Relaxed surfaces of AuBaAs (P63/mmc)

Miller indices refer to the conventional cell with roughly a = 4.5 Å, c = 8.9 Å. A slab's termination, or an adsorbate's site, needn't be the most stable one. Unless it was free, the lattice is the bulk crystal's, which may come from another functional.

A (10-12) slab (10 As, 10 Au and 10 Ba atoms), relaxed in r2SCAN:
30
Lattice="4.5738 0 0 0 12.0855 0 0 0 28.7625" pbc="T T F"
As 2.287 4.294 8.037
Au 0 10.119 8.18
Ba 0 6.691 8.263
Ba 2.287 0.918 8.506
As 2.287 9.488 8.799
Au 0 3.44 8.851
Au 2.287 7.714 10.826
As 0 1.611 10.903
Ba 2.287 4.258 11.363
Ba 0 10.304 11.481
As 0 6.907 11.812
Au 2.287 0.784 11.89
Au 0 5.16 13.828
As 2.287 11.174 13.942
Ba 0 1.7 14.381
Ba 2.287 7.742 14.381
As 2.287 4.311 14.821
Au 0 10.325 14.935
Au 2.287 2.615 16.873
As 0 8.578 16.95
Ba 0 5.181 17.281
Ba 2.287 11.226 17.4
As 0 1.789 17.86
Au 2.287 7.771 17.936
Au 0 12.045 19.911
As 2.287 5.997 19.963
Ba 2.287 2.481 20.256
Ba 0 8.794 20.499
Au 0 5.366 20.583
As 2.287 11.191 20.725

A (11-24) slab (14 As, 14 Au and 14 Ba atoms), relaxed in r2SCAN:
42
Lattice="7.9221 0 0 0 12.922 0 0 0 25.4915" pbc="T T F"
As 6.583 3.363 7.923
Ba 7.834 6.387 7.943
As 1.339 9.824 7.923
Ba 0.088 12.848 7.943
Au 1.085 2.967 8.328
Au 6.837 9.428 8.328
Au 5.419 1.613 9.404
Au 2.503 8.074 9.404
As 2.808 1.518 9.473
Ba 3.944 4.76 9.476
As 5.114 7.979 9.473
Ba 3.978 11.221 9.476
As 1.299 6.381 11.057
Au 6.568 6.457 11.055
As 6.623 12.842 11.057
Au 1.354 12.918 11.055
Ba 7.842 3.204 11.276
Ba 0.08 9.665 11.276
Ba 3.961 1.59 12.746
Au 2.615 4.82 12.746
As 5.216 4.82 12.746
Ba 3.961 8.051 12.746
As 2.706 11.281 12.746
Au 5.307 11.281 12.746
Ba 7.842 6.436 14.215
Ba 0.08 12.897 14.215
Au 6.568 3.183 14.436
As 1.299 3.259 14.435
Au 1.354 9.644 14.436
As 6.623 9.72 14.435
As 5.114 1.661 16.019
Ba 3.944 4.88 16.015
As 2.808 8.122 16.019
Ba 3.978 11.341 16.015
Au 2.503 1.566 16.088
Au 5.419 8.027 16.088
Au 6.837 0.212 17.163
Au 1.085 6.673 17.163
Ba 7.834 3.253 17.548
Ba 0.088 9.714 17.548
As 6.583 6.277 17.568
As 1.339 12.738 17.568

A (11-23) slab (24 As, 24 Au and 24 Ba atoms), relaxed in r2SCAN:
72
Lattice="12.0855 0 0 -5.193 14.969 0 0 0 26.7682" pbc="T T F"
Ba 11.892 0.083 8.096
As 5.861 7.648 8.208
As 8.723 0.255 8.385
Au 6.447 5.322 8.76
Au 4.065 12.818 8.833
Ba 3.324 5.27 8.879
Ba 0.839 12.819 8.862
As 0.907 2.963 9.147
As -1.575 10.664 9.231
Ba 6.857 10.487 9.492
Ba 9.255 3.337 9.602
Au -2.792 12.792 9.591
Au -0.139 5.179 9.658
Au 6.916 0.882 10.122
Au 4.269 8.298 10.062
As 5.956 3.299 10.212
As 3.432 10.789 10.171
Ba 0.814 8.655 10.583
Ba 3.42 1.178 10.77
Au -2.568 8.987 10.943
Au -0.139 1.585 11.088
As -1.748 6.475 11.073
As -4.451 13.984 11.058
Ba 6.913 6.654 11.584
Ba 4.265 14.156 11.713
Au 1.741 11.771 11.912
Au 4.307 4.281 11.994
As 3.361 6.724 12.007
As 0.759 14.229 11.992
Ba 0.87 4.44 12.634
Ba -1.7 11.915 12.555
As 7.73 9.699 12.843
Au 6.902 12.159 12.821
Au 9.505 4.731 12.886
As 10.279 2.253 12.954
Ba 4.302 9.84 13.331
Ba 6.887 2.426 13.437
As 0.91 10.014 13.814
Au 4.287 0.108 13.947
As 3.459 2.568 13.925
Au 1.683 7.536 13.882
Ba -1.766 7.827 14.134
Ba 0.803 0.352 14.213
As 7.827 5.542 14.762
Au 6.882 7.985 14.774
As 5.236 13.007 14.776
Au 9.447 0.495 14.856
Ba 1.731 13.08 15.055
Ba 4.275 5.613 15.185
As 0.851 5.791 15.695
Au -0.757 10.682 15.68
As -1.639 13.252 15.71
Au 1.671 3.279 15.825
Ba 7.769 11.089 15.998
Ba 10.375 3.612 16.185
As 7.757 1.478 16.597
As 5.233 8.968 16.557
Au 4.272 11.385 16.646
Au 6.92 3.968 16.706
Au -0.758 7.088 17.11
Ba 1.933 8.929 17.166
Au -3.297 14.443 17.178
Ba 4.332 1.78 17.276
As 0.678 1.603 17.537
As -1.804 9.304 17.621
Ba 7.864 6.997 17.89
Au 1.931 14.418 17.935
Ba 5.157 14.416 17.907
Au 4.742 6.945 18.008
As 2.466 12.012 18.383
As 5.328 4.618 18.56
Ba -0.703 12.183 18.672

A (10-11) slab (16 As, 16 Au and 16 Ba atoms), relaxed in r2SCAN:
48
Lattice="9.1476 0 0 2.2869 9.9494 0 0 0 30.3344" pbc="T T F"
Ba 9.143 4.085 8.25
Au 2.306 1.4 8.602
Au 6.835 1.405 8.599
As 4.57 0.74 9.228
As 9.146 1.037 9.378
Ba 4.573 8.208 9.676
Ba 9.16 8.282 9.805
As 2.228 5.754 10.042
As 6.924 5.754 10.045
Au 4.576 5.249 11.057
Au 9.149 5.213 11.341
Ba 2.355 2.676 11.6
Ba 6.794 2.675 11.605
Au 0.007 0.005 11.846
Au 6.85 9.921 11.777
As 4.578 9.415 12.977
As 9.142 9.43 13
Ba 2.319 6.78 13.332
Ba 6.829 6.777 13.331
As 9.147 4.148 13.733
As 4.575 4.178 13.688
Au 2.305 3.65 14.891
Au 6.843 3.66 14.899
Ba 4.574 1.024 15.166
Ba 9.147 1.041 15.168
Au 4.556 8.363 15.443
Au 9.166 8.354 15.436
As 2.286 7.835 16.646
As 6.861 7.866 16.601
Ba 4.541 5.234 17.002
Ba 9.179 5.236 17.004
As 6.867 2.584 17.335
As 2.283 2.599 17.357
Au 4.567 2.059 18.488
Au 9.158 2.093 18.557
Ba 4.505 9.338 18.735
Ba 9.214 9.339 18.729
Au 6.859 6.801 18.993
Au 2.284 6.765 19.277
As 4.632 6.26 20.292
As 9.084 6.259 20.289
Ba 6.849 3.732 20.53
Ba 2.288 3.805 20.658
As 4.576 1.027 20.956
As 9.152 1.324 21.106
Au 2.268 0.664 21.733
Au 6.886 0.659 21.736
Ba 6.865 7.929 22.085
